Relaxed structures: R-3m Cs2O(0001) on F-43m GaAs(110)

6 cells of Cs2O(0001) on 4 of GaAs(110), with [1-210] along [1-10]; the film is strained by +4.7% and −3.8% in the plane and −0.2% along its normal. The learned potential PET-MAD placed the film on the substrate, for up to three pairs of terminations. DFT then relaxed up to 6 Å on each side of the interface, with the rest of the substrate held and the rest of the film rigid, and the same atoms of each slab alone.

The interface (48 As, 36 Cs, 48 Ga and 18 O atoms), relaxed in r2SCAN+rVV10:
150
Lattice="3.9949 0 0 0 22.5988 0 0 0 56" pbc="T T F"
As 3.987 1.229 7.284
As 3.987 6.878 7.284
As 3.987 12.528 7.284
As 3.987 18.178 7.284
Ga 1.99 2.421 7.953
Ga 1.99 8.071 7.953
Ga 1.99 13.72 7.953
Ga 1.99 19.37 7.953
Ga 3.994 0.015 9.438
Ga 3.994 5.665 9.438
Ga 3.994 11.314 9.438
Ga 3.994 16.964 9.438
As 1.995 4.246 9.538
As 1.995 9.896 9.538
As 1.995 15.546 9.538
As 1.995 21.195 9.538
As 3.994 1.387 11.504
Ga 1.997 2.811 11.535
As 3.994 7.037 11.504
Ga 1.997 8.46 11.535
As 3.994 12.687 11.504
Ga 1.997 14.11 11.535
As 3.994 18.336 11.504
Ga 1.997 19.76 11.535
Ga 0 0 13.517
As 1.998 4.237 13.517
Ga 0 5.65 13.517
As 1.998 9.887 13.517
Ga 0 11.299 13.517
As 1.998 15.537 13.517
Ga 0 16.949 13.517
As 1.998 21.186 13.517
As 0 1.412 15.514
Ga 1.998 2.825 15.514
As 0 7.062 15.514
Ga 1.998 8.475 15.514
As 0 12.712 15.514
Ga 1.998 14.124 15.514
As 0 18.361 15.514
Ga 1.998 19.774 15.514
Ga 0 0 17.512
As 1.998 4.237 17.512
Ga 0 5.65 17.512
As 1.998 9.887 17.512
Ga 0 11.299 17.512
As 1.998 15.537 17.512
Ga 0 16.949 17.512
As 1.998 21.186 17.512
As 0 1.412 19.509
Ga 1.998 2.825 19.509
As 0 7.062 19.509
Ga 1.998 8.475 19.509
As 0 12.712 19.509
Ga 1.998 14.124 19.509
As 0 18.361 19.509
Ga 1.998 19.774 19.509
Ga 0 0 21.507
As 1.998 4.237 21.507
Ga 0 5.65 21.507
As 1.998 9.887 21.507
Ga 0 11.299 21.507
As 1.998 15.537 21.507
Ga 0 16.949 21.507
As 1.998 21.186 21.507
As 0 1.412 23.504
Ga 1.998 2.825 23.504
As 0 7.062 23.504
Ga 1.998 8.475 23.504
As 0 12.712 23.504
Ga 1.998 14.124 23.504
As 0 18.361 23.504
Ga 1.998 19.774 23.504
As 1.997 4.215 25.537
Ga 0 5.636 25.49
As 1.998 9.856 25.531
Ga 0.001 11.271 25.472
As 1.998 15.53 25.513
Ga 0.001 16.946 25.489
As 1.998 21.164 25.536
Ga 0 22.583 25.49
As 0.003 12.725 27.449
As 0 1.412 27.496
As 0.001 7.062 27.502
Ga 2 14.144 27.542
As 0.001 18.366 27.5
Ga 1.998 2.845 27.595
Ga 1.999 8.496 27.597
Ga 1.999 19.799 27.598
Ga 0.003 10.913 29.018
Ga 0.004 16.508 29.029
Ga 0 5.227 29.061
Ga 3.994 22.183 29.063
As 2 9.757 29.733
As 2.001 15.324 29.707
As 1.998 4.053 29.762
As 1.997 21.008 29.762
Cs 2 0.766 32.924
Cs 3.956 12.033 32.995
Cs 3.984 19.557 33.036
Cs 3.993 4.502 33.136
Cs 1.986 8.164 33.153
Cs 1.96 15.811 33.285
O 0.002 22.115 34.499
O 1.966 10.779 34.554
O 1.996 3.237 34.664
O 1.98 18.383 34.747
O 3.988 7.011 34.807
O 3.954 14.547 34.809
Cs 1.997 20.912 36.025
Cs 3.994 1.934 36.06
Cs 3.969 9.572 36.081
Cs 1.957 13.205 36.141
Cs 1.993 5.712 36.19
Cs 3.973 17.132 36.194
Cs 1.985 3.356 39.472
Cs 3.982 7.122 39.472
Cs 1.985 10.889 39.472
Cs 3.982 14.655 39.472
Cs 1.985 18.422 39.472
Cs 3.982 22.188 39.472
O 3.982 2.1 40.985
O 1.985 5.867 40.985
O 3.982 9.633 40.985
O 1.985 13.4 40.985
O 3.982 17.166 40.985
O 1.985 20.933 40.985
Cs 1.985 0.845 42.498
Cs 3.982 4.611 42.498
Cs 1.985 8.378 42.498
Cs 3.982 12.144 42.498
Cs 1.985 15.911 42.498
Cs 3.982 19.677 42.498
Cs 0 2.125 45.874
Cs 1.998 5.891 45.874
Cs 0 9.658 45.874
Cs 1.998 13.424 45.874
Cs 0 17.191 45.874
Cs 1.998 20.957 45.874
O 1.989 0.856 47.34
O 3.987 4.622 47.34
O 1.989 8.389 47.34
O 3.987 12.155 47.34
O 1.989 15.921 47.34
O 3.987 19.688 47.34
Cs 1.989 3.373 48.885
Cs 3.987 7.14 48.885
Cs 1.989 10.906 48.885
Cs 3.987 14.673 48.885
Cs 1.989 18.439 48.885
Cs 3.987 22.206 48.885

The strained slab of R-3m Cs2O(0001) alone (36 Cs and 18 O atoms), relaxed in r2SCAN+rVV10:
54
Lattice="3.9949 0 0 0 22.5988 0 0 0 28.8" pbc="T T F"
Cs 1.998 0.707 6.521
Cs 0.01 4.466 6.534
Cs 2.008 8.236 6.528
Cs 0.002 12.006 6.536
Cs 1.989 15.768 6.542
Cs 3.989 19.532 6.525
O 2.007 3.228 8.045
O 0.014 6.993 8.033
O 2.002 10.762 8.04
O 1.991 18.298 8.041
O 3.994 22.058 8.019
O 3.99 14.529 8.05
Cs 0.008 1.964 9.531
Cs 2.012 5.741 9.534
Cs 0.007 9.502 9.532
Cs 1.996 13.268 9.542
Cs 3.99 17.043 9.538
Cs 1.996 20.808 9.524
Cs 1.999 3.346 12.843
Cs 0.001 7.112 12.843
Cs 1.999 10.879 12.843
Cs 0.001 14.645 12.843
Cs 1.999 18.412 12.843
Cs 0.001 22.178 12.843
O 0.001 2.09 14.356
O 1.999 5.857 14.356
O 0.001 9.623 14.356
O 1.999 13.389 14.356
O 0.001 17.156 14.356
O 1.999 20.922 14.356
Cs 1.999 0.835 15.869
Cs 0.001 4.601 15.869
Cs 1.999 8.367 15.869
Cs 0.001 12.134 15.869
Cs 1.999 15.9 15.869
Cs 0.001 19.667 15.869
Cs 0.014 2.115 19.245
Cs 2.012 5.881 19.245
Cs 0.014 9.648 19.245
Cs 2.012 13.414 19.245
Cs 0.014 17.181 19.245
Cs 2.012 20.947 19.245
O 2.003 0.846 20.711
O 0.005 4.612 20.711
O 2.003 8.378 20.711
O 0.005 12.145 20.711
O 2.003 15.911 20.711
O 0.005 19.678 20.711
Cs 2.003 3.363 22.256
Cs 0.006 7.13 22.256
Cs 2.003 10.896 22.256
Cs 0.006 14.663 22.256
Cs 2.003 18.429 22.256
Cs 0.006 22.196 22.256
